Relaxed structures from a DFT study of these cases:
- the reaction Ru(tmm)(CO)3 → Ru(tmm)(CO)2* + CO (Ru(tmm)(CO)3 = tricarbonyl(trimethylenemethane)ruthenium) on Cu2O(100) with 5.6 bridging OH per nm² (a model of copper's native oxide)
- the reaction Ru(tmm)(CO)3 → C7H5O3Ru* + H* (by C-H scission; Ru(tmm)(CO)3 = tricarbonyl(trimethylenemethane)ruthenium) on Cu2O(100) with 5.6 bridging OH per nm² (a model of copper's native oxide)
- the reaction O-H* + Ru(tmm)(CO)3 → O-Ru(CO)3(tmm·H)* (Ru(tmm)(CO)3 = tricarbonyl(trimethylenemethane)ruthenium) on Cu2O(100) with 5.6 bridging OH per nm² (a model of copper's native oxide)
- tricarbonyl(trimethylenemethane)ruthenium adsorbed on Cu2O(100) with 5.6 bridging OH per nm² (a model of copper's native oxide)

They can include metastable forms and reference structures, such as a clean host or a free molecule. Learned potentials proposed many of the starting structures, and made any amorphous part.

A slab (Cu64H16O40), relaxed in r2SCAN+rVV10 with the first 56 atoms held:
120
Lattice="11.9648 0 0 0 11.9648 0 0 0 30" pbc="T T F"
H 2.984 0.804 6.008
H 8.967 0.816 6.012
H 5.975 3.802 6.002
H 11.955 3.81 6.005
H 2.991 6.791 6.003
H 8.97 6.787 6
H -0.001 9.783 6.015
H 5.982 9.79 6.003
O 5.976 2.989 6.521
O 11.957 2.994 6.521
O 2.989 5.976 6.522
O 8.971 5.975 6.521
O 5.98 8.975 6.521
O 11.962 8.967 6.53
O 2.984 11.954 6.526
O 8.966 11.963 6.525
Cu 1.565 0.014 7.71
Cu 4.402 0.014 7.711
Cu 7.549 0.019 7.712
Cu 10.384 0.017 7.71
Cu 1.411 3.013 7.706
Cu 4.558 3.011 7.706
Cu 7.394 3.013 7.707
Cu 10.54 3.014 7.707
Cu 1.57 6.001 7.706
Cu 4.406 5.999 7.708
Cu 7.552 5.999 7.706
Cu 10.388 6.001 7.708
Cu 1.416 8.988 7.714
Cu 4.563 8.997 7.706
Cu 7.397 8.995 7.708
Cu 10.542 8.988 7.713
O 5.975 0.001 8.656
O 2.984 2.988 8.651
O 8.967 2.99 8.653
O 5.98 5.982 8.652
O 11.962 5.983 8.652
O 2.992 8.972 8.655
O 8.968 8.971 8.656
O 11.957 11.963 8.655
Cu 2.983 1.487 9.714
Cu 5.978 1.505 9.71
Cu 8.969 1.488 9.714
Cu 11.958 1.503 9.708
Cu 2.985 4.491 9.708
Cu 5.98 4.481 9.716
Cu 8.97 4.493 9.71
Cu 11.96 4.482 9.714
Cu 2.989 7.469 9.715
Cu 5.978 7.486 9.708
Cu 8.969 7.469 9.718
Cu 11.961 7.485 9.71
Cu 2.986 10.476 9.71
Cu 5.977 10.464 9.718
Cu 8.969 10.476 9.71
Cu 11.958 10.46 9.715
O 0.002 2.99 10.789
O 5.983 2.991 10.791
O 2.982 5.977 10.787
O 8.958 5.977 10.795
O 5.99 8.97 10.789
O 11.956 8.97 10.792
O 2.98 11.962 10.791
O 8.967 11.962 10.791
Cu 7.478 0 11.867
Cu 1.494 2.977 11.865
Cu 4.497 2.978 11.871
Cu 7.478 2.985 11.863
Cu 10.479 2.988 11.866
Cu 1.492 5.98 11.861
Cu 4.472 5.978 11.861
Cu 7.469 5.976 11.875
Cu 10.454 5.975 11.863
Cu 1.486 8.972 11.863
Cu 4.502 8.972 11.866
Cu 7.48 8.968 11.866
Cu 10.47 8.965 11.873
Cu 1.494 11.958 11.871
Cu 4.476 11.961 11.86
Cu 10.46 11.96 11.864
O 2.995 2.969 12.929
O 8.979 2.982 12.926
O 5.964 5.975 12.933
O 11.959 5.98 12.921
O 2.994 8.982 12.916
O 8.974 8.966 12.94
O 5.975 11.96 12.925
O 11.959 11.96 12.931
Cu 2.999 1.4 13.882
Cu 8.99 1.41 13.876
Cu 6.015 1.568 13.871
Cu 11.955 1.569 13.875
Cu 6.019 4.401 13.875
Cu 11.963 4.408 13.869
Cu 2.961 4.547 13.866
Cu 8.984 4.557 13.873
Cu 2.96 7.408 13.859
Cu 8.98 7.388 13.878
Cu 0.001 7.553 13.87
Cu 6.012 7.552 13.873
Cu 6.011 10.386 13.871
Cu 11.956 10.386 13.875
Cu 2.999 10.546 13.876
Cu 8.989 10.542 13.881
O 2.892 5.98 15.031
O 6.009 2.984 15.06
O 11.912 2.991 15.056
O 8.948 5.969 15.064
O 5.997 8.97 15.058
O 11.917 8.967 15.059
O 2.961 11.954 15.073
O 8.959 11.96 15.066
H 0.749 2.988 15.593
H 6.83 2.982 15.568
H 3.675 5.982 15.596
H 9.757 5.966 15.592
H 0.754 8.969 15.597
H 6.814 8.971 15.571
H 3.771 11.954 15.598
H 9.768 11.963 15.592

A slab (C7Cu64H22O43Ru), relaxed in r2SCAN+rVV10 with the first 56 atoms held:
137
Lattice="11.9648 0 0 0 11.9648 0 0 0 30" pbc="T T F"
H 2.984 0.804 6.008
H 8.967 0.816 6.012
H 5.975 3.802 6.002
H 11.955 3.81 6.005
H 2.991 6.791 6.003
H 8.97 6.787 6
H -0.001 9.783 6.015
H 5.982 9.79 6.003
O 5.976 2.989 6.521
O 11.957 2.994 6.521
O 2.989 5.976 6.522
O 8.971 5.975 6.521
O 5.98 8.975 6.521
O 11.962 8.967 6.53
O 2.984 11.954 6.526
O 8.966 11.963 6.525
Cu 1.565 0.014 7.71
Cu 4.402 0.014 7.711
Cu 7.549 0.019 7.712
Cu 10.384 0.017 7.71
Cu 1.411 3.013 7.706
Cu 4.558 3.011 7.706
Cu 7.394 3.013 7.707
Cu 10.54 3.014 7.707
Cu 1.57 6.001 7.706
Cu 4.406 5.999 7.708
Cu 7.552 5.999 7.706
Cu 10.388 6.001 7.708
Cu 1.416 8.988 7.714
Cu 4.563 8.997 7.706
Cu 7.397 8.995 7.708
Cu 10.542 8.988 7.713
O 5.975 0.001 8.656
O 2.984 2.988 8.651
O 8.967 2.99 8.653
O 5.98 5.982 8.652
O 11.962 5.983 8.652
O 2.992 8.972 8.655
O 8.968 8.971 8.656
O 11.957 11.963 8.655
Cu 2.983 1.487 9.714
Cu 5.978 1.505 9.71
Cu 8.969 1.488 9.714
Cu 11.958 1.503 9.708
Cu 2.985 4.491 9.708
Cu 5.98 4.481 9.716
Cu 8.97 4.493 9.71
Cu 11.96 4.482 9.714
Cu 2.989 7.469 9.715
Cu 5.978 7.486 9.708
Cu 8.969 7.469 9.718
Cu 11.961 7.485 9.71
Cu 2.986 10.476 9.71
Cu 5.977 10.464 9.717
Cu 8.969 10.476 9.71
Cu 11.958 10.46 9.715
O 6.043 2.991 10.789
O 11.951 2.993 10.78
O 3.013 5.974 10.786
O 9.023 5.975 10.787
O 5.955 8.971 10.791
O 11.959 8.973 10.794
O 2.882 11.96 10.794
O 8.979 11.962 10.796
Cu 4.53 2.943 11.827
Cu 1.502 2.959 11.816
Cu 4.537 5.962 11.823
Cu 4.394 11.945 11.84
Cu 7.447 11.95 11.822
Cu 7.534 2.981 11.87
Cu 10.498 2.966 11.898
Cu 7.545 5.973 11.869
Cu 10.515 6.033 11.86
Cu 1.536 6.055 11.878
Cu 1.478 8.977 11.878
Cu 4.451 8.978 11.855
Cu 7.455 8.958 11.854
Cu 10.472 8.992 11.875
Cu 1.411 11.939 11.916
Cu 10.427 11.955 11.935
O 3.014 2.888 12.857
O 6.036 5.962 12.904
O 0.036 6.143 12.935
O 2.968 8.967 12.947
O 8.957 8.974 12.915
O 5.922 11.953 12.864
O 11.9 0.009 13.033
O 9.014 2.948 12.972
Cu 5.96 1.555 13.831
Cu 0.162 1.671 13.814
Cu 6.025 4.374 13.83
Cu 3.152 4.466 13.778
Cu 0.179 4.567 13.845
Cu 3.161 7.343 13.797
Cu 9.091 7.389 13.844
Cu 5.926 7.551 13.824
Cu 5.876 10.385 13.83
Cu 8.771 10.552 13.837
Cu 2.975 1.35 13.867
Cu 8.762 1.376 13.888
Cu 9.066 4.542 13.879
Cu 2.95 10.535 13.909
Cu 11.916 7.658 13.989
Cu 11.963 10.42 14.026
O 3.3 5.884 14.942
O 5.977 2.964 15.036
O 0.268 3.123 14.971
O 9.115 5.975 15.045
O 5.781 8.966 15.011
O 2.945 11.945 15.118
O 8.541 11.926 15.068
O 0.134 9.02 15.158
H 4.179 5.871 15.342
H 7.612 11.909 15.339
H 1.118 3.11 15.43
H 6.805 2.96 15.533
H 9.971 5.964 15.494
H 6.544 8.953 15.602
H 3.785 11.951 15.593
H 2.492 8.553 16.099
O 11.155 0.651 16.21
H 1.556 7.053 16.256
C 11.168 11.476 16.304
O 8.32 8.816 16.606
C 9.435 9.091 16.566
C 2.035 7.859 16.806
Ru 11.217 9.658 16.967
H 2.835 7.415 17.409
H 2.053 10.443 17.449
C 1.107 8.545 17.744
H 11.773 6.848 17.838
C 1.269 9.925 17.991
C 11.925 7.858 18.201
C 10.517 10.275 18.582
H 1.004 10.356 18.949
H 11.502 8.061 19.177
O 10.067 10.657 19.565

A slab (Cu64H16O40), relaxed in r2SCAN+rVV10 with the first 56 atoms held:
120
Lattice="11.9648 0 0 0 11.9648 0 0 0 30" pbc="T T F"
H 2.984 0.804 6.008
H 8.967 0.816 6.012
H 5.975 3.802 6.002
H 11.955 3.81 6.005
H 2.991 6.791 6.003
H 8.97 6.787 6
H 5.982 9.79 6.003
H 11.963 9.783 6.015
O 5.976 2.989 6.521
O 11.957 2.994 6.521
O 2.989 5.976 6.522
O 8.971 5.975 6.521
O 5.98 8.975 6.521
O 11.962 8.967 6.53
O 2.984 11.954 6.526
O 8.966 11.963 6.525
Cu 1.565 0.014 7.71
Cu 4.402 0.014 7.711
Cu 7.549 0.019 7.712
Cu 10.384 0.017 7.71
Cu 1.411 3.013 7.706
Cu 4.558 3.011 7.706
Cu 7.394 3.013 7.707
Cu 10.54 3.014 7.707
Cu 1.57 6.001 7.707
Cu 4.406 5.999 7.709
Cu 7.552 5.999 7.706
Cu 10.388 6.001 7.708
Cu 1.416 8.988 7.714
Cu 4.563 8.997 7.707
Cu 7.397 8.995 7.708
Cu 10.542 8.988 7.713
O 5.975 0.001 8.656
O 2.984 2.989 8.651
O 8.967 2.991 8.653
O 5.98 5.982 8.652
O 11.962 5.983 8.652
O 2.992 8.972 8.655
O 8.968 8.971 8.656
O 11.957 11.963 8.655
Cu 2.983 1.487 9.713
Cu 5.978 1.505 9.71
Cu 8.969 1.488 9.714
Cu 11.959 1.503 9.708
Cu 2.985 4.491 9.708
Cu 5.98 4.481 9.716
Cu 8.97 4.493 9.71
Cu 11.96 4.482 9.714
Cu 2.989 7.469 9.715
Cu 5.978 7.486 9.708
Cu 8.969 7.469 9.718
Cu 11.961 7.485 9.71
Cu 2.986 10.476 9.71
Cu 5.977 10.463 9.717
Cu 8.969 10.476 9.71
Cu 11.958 10.46 9.715
O 5.985 2.991 10.789
O 11.96 2.99 10.789
O 2.992 5.977 10.787
O 8.973 5.978 10.794
O 5.967 8.97 10.791
O 11.963 8.97 10.793
O 2.989 11.962 10.789
O 8.971 11.962 10.792
Cu 10.468 0 11.86
Cu 1.491 2.986 11.857
Cu 4.496 2.987 11.863
Cu 7.475 2.987 11.863
Cu 10.474 2.985 11.87
Cu 1.506 5.977 11.867
Cu 4.483 5.98 11.864
Cu 7.484 5.977 11.87
Cu 10.471 5.971 11.86
Cu 1.485 8.969 11.875
Cu 4.479 8.968 11.872
Cu 7.459 8.968 11.865
Cu 10.463 8.968 11.859
Cu 1.503 11.96 11.868
Cu 4.48 11.958 11.865
Cu 7.482 11.959 11.869
O 0.002 0.004 12.927
O 2.994 2.986 12.917
O 8.972 2.984 12.929
O 0.006 5.97 12.926
O 5.982 5.979 12.928
O 2.982 8.969 12.938
O 8.962 8.968 12.926
O 5.981 11.958 12.928
Cu 2.999 1.419 13.872
Cu 8.985 1.407 13.869
Cu 0.02 1.575 13.877
Cu 6.003 1.567 13.874
Cu 0.018 4.399 13.876
Cu 5.998 4.406 13.874
Cu 3.003 4.552 13.872
Cu 8.995 4.562 13.867
Cu 2.984 7.395 13.88
Cu 9.011 7.397 13.878
Cu 11.944 7.546 13.868
Cu 6.001 7.551 13.875
Cu 5.999 10.386 13.874
Cu 11.944 10.394 13.872
Cu 2.985 10.543 13.882
Cu 9.006 10.539 13.878
O 0.002 8.969 15.047
O 2.945 0.004 15.054
O 5.976 2.986 15.057
O 11.946 2.987 15.068
O 2.944 5.968 15.052
O 9 5.975 15.062
O 5.979 8.969 15.059
O 8.987 11.959 15.064
H 9.811 0.024 15.567
H 0.789 2.989 15.597
H 6.784 2.988 15.584
H 9.826 5.946 15.56
H 3.732 5.979 15.609
H 6.789 8.971 15.585
H 11.158 8.967 15.573
H 3.734 11.962 15.609

A slab (C6Cu64H22O42Ru), relaxed in r2SCAN+rVV10 with the first 56 atoms held:
135
Lattice="11.9648 0 0 0 11.9648 0 0 0 30" pbc="T T F"
H 2.984 0.804 6.008
H 8.967 0.816 6.012
H 5.975 3.802 6.002
H 11.955 3.81 6.005
H 2.991 6.791 6.003
H 8.97 6.787 6
H 5.982 9.79 6.003
H 11.963 9.783 6.015
O 5.976 2.989 6.521
O 11.957 2.994 6.521
O 2.989 5.976 6.522
O 8.971 5.975 6.521
O 5.98 8.975 6.521
O 11.962 8.967 6.53
O 2.984 11.954 6.526
O 8.966 11.963 6.525
Cu 1.565 0.014 7.71
Cu 4.402 0.014 7.711
Cu 7.549 0.019 7.712
Cu 10.384 0.017 7.71
Cu 1.411 3.013 7.706
Cu 4.558 3.011 7.706
Cu 7.394 3.013 7.707
Cu 10.54 3.014 7.707
Cu 1.57 6.001 7.707
Cu 4.406 5.999 7.709
Cu 7.552 5.999 7.706
Cu 10.388 6.001 7.708
Cu 1.416 8.988 7.714
Cu 4.563 8.997 7.707
Cu 7.397 8.995 7.708
Cu 10.542 8.988 7.713
O 5.975 0.001 8.656
O 2.984 2.989 8.651
O 8.967 2.991 8.653
O 5.98 5.982 8.652
O 11.962 5.983 8.652
O 2.992 8.972 8.655
O 8.968 8.971 8.656
O 11.957 11.963 8.655
Cu 2.983 1.487 9.713
Cu 5.978 1.505 9.71
Cu 8.969 1.488 9.714
Cu 11.959 1.503 9.708
Cu 2.985 4.491 9.708
Cu 5.98 4.481 9.716
Cu 8.97 4.493 9.71
Cu 11.96 4.482 9.714
Cu 2.989 7.469 9.715
Cu 5.978 7.486 9.708
Cu 8.969 7.469 9.718
Cu 11.961 7.485 9.71
Cu 2.986 10.476 9.71
Cu 5.977 10.463 9.717
Cu 8.969 10.476 9.71
Cu 11.958 10.46 9.715
O 0.008 2.99 10.791
O 5.961 2.99 10.792
O 2.994 5.977 10.79
O 8.956 5.979 10.791
O 6.006 8.971 10.793
O 11.95 8.97 10.79
O 3.007 11.961 10.791
O 8.952 11.96 10.786
Cu 10.452 0.034 11.842
Cu 1.497 8.973 11.833
Cu 1.51 0.042 11.852
Cu 1.492 2.984 11.88
Cu 4.482 2.982 11.884
Cu 7.455 2.984 11.863
Cu 10.474 2.991 11.856
Cu 1.499 5.937 11.859
Cu 10.449 5.936 11.858
Cu 4.485 5.971 11.867
Cu 7.475 5.975 11.877
Cu 7.488 8.944 11.888
Cu 10.48 8.949 11.893
Cu 4.504 8.97 11.852
Cu 4.494 11.961 11.874
Cu 7.476 11.953 11.878
O 11.96 0.094 12.89
O 8.966 2.984 12.908
O 11.956 5.899 12.909
O 5.98 5.972 12.94
O 2.992 8.976 12.902
O 5.987 11.961 12.948
O 2.988 2.972 12.954
O 8.986 8.917 12.96
Cu 3.006 7.401 13.848
Cu 0.03 7.511 13.777
Cu 0.053 10.45 13.761
Cu 2.973 1.4 13.903
Cu 9.028 1.427 13.873
Cu 5.986 1.567 13.895
Cu 11.947 1.621 13.91
Cu 5.986 4.401 13.889
Cu 11.941 4.371 13.925
Cu 8.973 4.53 13.893
Cu 2.987 4.553 13.886
Cu 9.039 7.356 13.926
Cu 5.924 7.542 13.887
Cu 5.923 10.387 13.886
Cu 3.001 10.548 13.858
Cu 9.043 10.515 13.86
O 0.248 8.988 14.915
O 2.932 5.993 15.042
O 5.804 8.965 15.047
O 9.005 11.953 15.017
O 5.938 2.985 15.076
O 11.863 2.989 15.146
O 8.929 5.93 15.089
O 2.917 11.937 15.081
H 1.179 8.959 15.187
H 6.734 2.988 15.622
H 3.716 6 15.606
H 3.712 11.939 15.629
H 9.79 11.904 15.58
H 0.674 3 15.719
H 9.673 5.873 15.702
H 6.556 8.978 15.658
H 0.384 11.799 16.439
O 8.2 9.209 16.726
C 9.358 9.209 16.654
Ru 11.211 9.18 16.921
H 1.979 10.045 17.12
C 11.202 7.33 17.216
C 11.641 11.406 17.166
H 10.792 0.073 17.404
O 11.15 6.194 17.415
C 1.248 9.683 17.839
C 0.164 10.538 18.188
H 1.599 8.955 18.559
C 11.092 9.889 18.956
H 10.195 10.451 19.187
H 11.384 9.157 19.699

A slab (Cu64H16O40), relaxed in r2SCAN+rVV10 with the first 56 atoms held:
120
Lattice="11.9648 0 0 0 11.9648 0 0 0 30" pbc="T T F"
H 2.984 0.804 6.008
H 8.967 0.816 6.012
H 5.975 3.802 6.002
H 11.955 3.81 6.005
H 2.991 6.791 6.003
H 8.97 6.787 6
H -0.001 9.783 6.015
H 5.982 9.79 6.003
O 5.976 2.989 6.521
O 11.957 2.994 6.521
O 2.989 5.976 6.522
O 8.971 5.975 6.521
O 5.98 8.975 6.521
O 11.962 8.967 6.53
O 2.984 11.954 6.526
O 8.966 11.963 6.525
Cu 1.565 0.014 7.71
Cu 4.402 0.014 7.711
Cu 7.549 0.019 7.712
Cu 10.384 0.017 7.71
Cu 1.411 3.013 7.706
Cu 4.558 3.011 7.706
Cu 7.394 3.013 7.707
Cu 10.54 3.014 7.707
Cu 1.57 6.001 7.706
Cu 4.406 5.999 7.708
Cu 7.552 5.999 7.706
Cu 10.388 6.001 7.708
Cu 1.416 8.988 7.714
Cu 4.563 8.997 7.706
Cu 7.397 8.995 7.708
Cu 10.542 8.988 7.713
O 5.975 0.001 8.656
O 2.984 2.988 8.651
O 8.967 2.99 8.653
O 5.98 5.982 8.652
O 11.962 5.983 8.652
O 2.992 8.972 8.655
O 8.968 8.971 8.656
O 11.957 11.963 8.655
Cu 2.983 1.487 9.714
Cu 5.978 1.505 9.71
Cu 8.969 1.488 9.714
Cu 11.958 1.503 9.708
Cu 2.985 4.491 9.708
Cu 5.98 4.481 9.716
Cu 8.97 4.493 9.71
Cu 11.96 4.482 9.714
Cu 2.989 7.469 9.715
Cu 5.978 7.486 9.708
Cu 8.969 7.469 9.718
Cu 11.961 7.485 9.71
Cu 2.986 10.476 9.71
Cu 5.977 10.464 9.718
Cu 8.969 10.476 9.71
Cu 11.958 10.46 9.715
O 5.976 2.99 10.793
O 11.96 2.99 10.788
O 2.986 5.977 10.79
O 8.97 5.978 10.793
O 5.983 8.971 10.791
O 11.959 8.97 10.793
O 2.984 11.962 10.792
O 8.968 11.962 10.791
Cu 1.486 2.985 11.864
Cu 4.486 2.987 11.87
Cu 7.469 2.986 11.865
Cu 10.472 2.986 11.867
Cu 1.498 5.978 11.868
Cu 4.479 5.976 11.864
Cu 7.48 5.976 11.869
Cu 10.462 5.976 11.867
Cu 1.488 8.968 11.865
Cu 4.493 8.968 11.868
Cu 7.473 8.967 11.867
Cu 10.472 8.968 11.872
Cu 1.496 11.958 11.87
Cu 4.477 11.959 11.865
Cu 7.479 11.961 11.869
Cu 10.46 11.959 11.866
O 2.985 2.986 12.929
O 8.971 2.984 12.927
O 5.978 5.976 12.929
O 11.963 5.978 12.929
O 2.991 8.967 12.926
O 8.972 8.966 12.934
O 5.978 11.959 12.929
O 11.959 11.957 12.93
Cu 2.993 1.412 13.875
Cu 8.976 1.412 13.875
Cu 5.984 1.567 13.875
Cu 11.958 1.567 13.873
Cu 5.985 4.402 13.875
Cu 11.958 4.404 13.874
Cu 2.999 4.559 13.875
Cu 8.974 4.556 13.874
Cu 2.999 7.394 13.873
Cu 8.973 7.393 13.878
Cu 5.983 7.549 13.874
Cu 0.012 7.55 13.878
Cu 0.012 10.385 13.877
Cu 5.983 10.387 13.876
Cu 2.993 10.541 13.873
Cu 8.975 10.54 13.878
O 5.948 2.985 15.061
O 11.915 2.986 15.058
O 2.967 5.977 15.06
O 8.933 5.974 15.061
O 5.944 8.968 15.059
O 11.946 8.968 15.064
O 2.956 11.958 15.059
O 8.937 11.959 15.061
H 0.753 2.986 15.594
H 6.754 2.985 15.592
H 3.774 5.978 15.588
H 9.737 5.974 15.595
H 0.791 8.969 15.59
H 6.749 8.968 15.592
H 3.761 11.957 15.592
H 9.742 11.959 15.593

A slab (C7Cu64H22O43Ru), relaxed in r2SCAN+rVV10 with the first 56 atoms held:
137
Lattice="11.9648 0 0 0 11.9648 0 0 0 30" pbc="T T F"
H 2.984 0.804 6.008
H 8.967 0.816 6.012
H 5.975 3.802 6.002
H 11.955 3.81 6.005
H 2.991 6.791 6.003
H 8.97 6.787 6
H -0.001 9.783 6.015
H 5.982 9.79 6.003
O 5.976 2.989 6.521
O 11.957 2.994 6.521
O 2.989 5.976 6.522
O 8.971 5.975 6.521
O 5.98 8.975 6.521
O 11.962 8.967 6.53
O 2.984 11.954 6.526
O 8.966 11.963 6.525
Cu 1.565 0.014 7.71
Cu 4.402 0.014 7.711
Cu 7.549 0.019 7.712
Cu 10.384 0.017 7.71
Cu 1.411 3.013 7.706
Cu 4.558 3.011 7.706
Cu 7.394 3.013 7.707
Cu 10.54 3.014 7.707
Cu 1.57 6.001 7.706
Cu 4.406 5.999 7.708
Cu 7.552 5.999 7.706
Cu 10.388 6.001 7.708
Cu 1.416 8.988 7.714
Cu 4.563 8.997 7.706
Cu 7.397 8.995 7.708
Cu 10.542 8.988 7.713
O 5.975 0.001 8.656
O 2.984 2.988 8.651
O 8.967 2.99 8.653
O 5.98 5.982 8.652
O 11.962 5.983 8.652
O 2.992 8.972 8.655
O 8.968 8.971 8.656
O 11.957 11.963 8.655
Cu 2.983 1.487 9.714
Cu 5.978 1.505 9.71
Cu 8.969 1.488 9.714
Cu 11.958 1.503 9.708
Cu 2.985 4.491 9.708
Cu 5.98 4.481 9.716
Cu 8.97 4.493 9.71
Cu 11.96 4.482 9.714
Cu 2.989 7.469 9.715
Cu 5.978 7.486 9.708
Cu 8.969 7.469 9.718
Cu 11.961 7.485 9.71
Cu 2.986 10.476 9.71
Cu 5.977 10.464 9.718
Cu 8.969 10.476 9.71
Cu 11.958 10.46 9.715
O 9.065 -0.001 10.801
O 6.022 2.991 10.782
O 11.906 2.987 10.775
O 2.978 5.978 10.792
O 9.008 5.978 10.798
O 5.933 8.97 10.785
O 11.957 8.969 10.794
O 2.889 11.962 10.791
Cu 4.429 0.005 11.797
Cu 7.513 0.009 11.794
Cu 1.448 3 11.811
Cu 4.498 3.012 11.802
Cu 7.438 8.981 11.837
Cu 10.44 8.984 11.837
Cu 7.501 3.001 11.871
Cu 10.44 2.984 11.872
Cu 1.494 5.998 11.886
Cu 4.485 5.984 11.853
Cu 7.505 5.991 11.862
Cu 10.492 5.996 11.895
Cu 1.467 8.955 11.895
Cu 4.441 8.972 11.864
Cu 1.443 11.881 11.939
Cu 10.508 11.849 11.961
O 5.969 0.008 12.8
O 2.972 3.029 12.816
O 5.993 5.992 12.91
O 8.938 9.019 12.9
O 8.977 3.009 12.968
O 0.017 6.036 12.982
O 2.964 8.974 12.964
O 0.011 11.712 13.089
Cu 3.068 1.457 13.741
Cu 11.85 1.419 13.839
Cu 5.946 1.565 13.784
Cu 5.953 4.412 13.848
Cu 11.926 4.415 13.848
Cu 3.041 4.556 13.823
Cu 8.898 7.429 13.832
Cu 5.92 7.569 13.847
Cu 11.87 7.749 13.753
Cu 5.909 10.425 13.791
Cu 8.716 10.582 13.848
Cu 8.804 1.422 13.872
Cu 8.95 4.596 13.89
Cu 3.033 7.386 13.883
Cu 2.994 10.573 13.87
Cu 0.118 10.121 14.107
O 11.756 2.922 14.897
O 8.511 0.015 15.036
O 3.047 0.093 14.996
O 5.862 2.963 14.992
O 3.14 5.942 15.032
O 8.87 6.034 15.05
O 5.777 9.02 14.986
C 11.336 8.832 15.299
H 10.284 9.159 15.28
H 3.887 0.064 15.475
H 0.484 2.785 15.574
H 6.63 2.947 15.576
H 2.379 5.884 15.621
H 9.667 6.058 15.594
H 6.51 9.036 15.612
H 9.185 0.036 15.725
H 2.061 1.197 16.174
H 1.708 7.742 16.169
C 11.536 7.977 16.443
O 1.655 1.917 16.695
C 0.9 7.688 16.892
H 9.574 8.446 17.247
C 1.961 10.425 17.281
O 10.515 0.333 17.356
H 1.158 1.479 17.391
Ru 0.183 9.712 17.438
O 3.064 10.699 17.417
C 11.118 11.318 17.395
C 10.575 8.114 17.498
H 1.043 7.026 17.738
H 10.66 7.479 18.372
C 0.362 9.594 19.311
O 0.421 9.502 20.451

A slab (Cu64H16O40), relaxed in r2SCAN+rVV10 with the first 56 atoms held:
120
Lattice="11.9648 0 0 0 11.9648 0 0 0 30" pbc="T T F"
H 2.984 0.804 6.008
H 8.967 0.816 6.012
H 5.975 3.802 6.002
H 11.955 3.81 6.005
H 2.991 6.791 6.003
H 8.97 6.787 6
H 5.982 9.79 6.003
H 11.963 9.783 6.015
O 5.976 2.989 6.521
O 11.957 2.994 6.521
O 2.989 5.976 6.522
O 8.971 5.975 6.521
O 5.98 8.975 6.521
O 11.962 8.967 6.53
O 2.984 11.954 6.526
O 8.966 11.963 6.525
Cu 1.565 0.014 7.71
Cu 4.402 0.014 7.711
Cu 7.549 0.019 7.712
Cu 10.384 0.017 7.71
Cu 1.411 3.013 7.706
Cu 4.558 3.011 7.706
Cu 7.394 3.013 7.707
Cu 10.54 3.014 7.707
Cu 1.57 6.001 7.707
Cu 4.406 5.999 7.709
Cu 7.552 5.999 7.706
Cu 10.388 6.001 7.708
Cu 1.416 8.988 7.714
Cu 4.563 8.997 7.707
Cu 7.397 8.995 7.708
Cu 10.542 8.988 7.713
O 5.975 0.001 8.656
O 2.984 2.989 8.651
O 8.967 2.991 8.653
O 5.98 5.982 8.652
O 11.962 5.983 8.652
O 2.992 8.972 8.655
O 8.968 8.971 8.656
O 11.957 11.963 8.655
Cu 2.983 1.487 9.713
Cu 5.978 1.505 9.71
Cu 8.969 1.488 9.714
Cu 11.959 1.503 9.708
Cu 2.985 4.491 9.708
Cu 5.98 4.481 9.716
Cu 8.97 4.493 9.71
Cu 11.96 4.482 9.714
Cu 2.989 7.469 9.715
Cu 5.978 7.486 9.708
Cu 8.969 7.469 9.718
Cu 11.961 7.485 9.71
Cu 2.986 10.476 9.71
Cu 5.977 10.463 9.717
Cu 8.969 10.476 9.71
Cu 11.958 10.46 9.715
O 5.973 2.991 10.792
O 11.96 2.989 10.788
O 2.998 5.977 10.788
O 8.972 5.978 10.793
O 5.977 8.97 10.79
O 11.956 8.97 10.792
O 2.99 11.962 10.789
O 8.969 11.962 10.791
Cu 1.501 -0.001 11.865
Cu 1.486 2.982 11.865
Cu 4.485 2.985 11.87
Cu 7.467 2.986 11.863
Cu 10.472 2.984 11.867
Cu 1.506 5.969 11.861
Cu 4.487 5.972 11.866
Cu 7.483 5.974 11.871
Cu 10.468 5.971 11.862
Cu 1.486 8.966 11.862
Cu 4.489 8.965 11.868
Cu 7.469 8.964 11.864
Cu 10.465 8.965 11.867
Cu 4.481 11.957 11.864
Cu 7.48 11.956 11.869
Cu 10.462 11.959 11.864
O 0.001 0.003 12.924
O 2.985 2.981 12.931
O 8.97 2.985 12.925
O 0.007 5.958 12.922
O 5.984 5.977 12.934
O 2.986 8.964 12.923
O 8.968 8.96 12.931
O 5.98 11.953 12.93
Cu 3.002 1.407 13.875
Cu 8.981 1.412 13.873
Cu 5.995 1.562 13.875
Cu 11.96 1.573 13.876
Cu 5.999 4.402 13.876
Cu 11.962 4.389 13.875
Cu 3.002 4.556 13.874
Cu 8.989 4.555 13.877
Cu 3.005 7.393 13.872
Cu 8.996 7.388 13.879
Cu 11.959 7.536 13.861
Cu 5.997 7.55 13.879
Cu 5.997 10.381 13.878
Cu 11.96 10.39 13.863
Cu 3.001 10.535 13.872
Cu 8.983 10.538 13.871
O 11.906 8.962 15.036
O 5.968 2.981 15.059
O 11.918 2.981 15.073
O 2.973 5.975 15.058
O 8.969 5.97 15.066
O 5.976 8.966 15.067
O 2.967 11.952 15.059
O 8.947 11.958 15.056
H 0.763 2.98 15.599
H 6.776 2.98 15.586
H 3.783 5.973 15.584
H 9.782 5.967 15.587
H 0.731 8.96 15.591
H 6.791 8.966 15.584
H 3.774 11.951 15.589
H 9.752 11.959 15.589
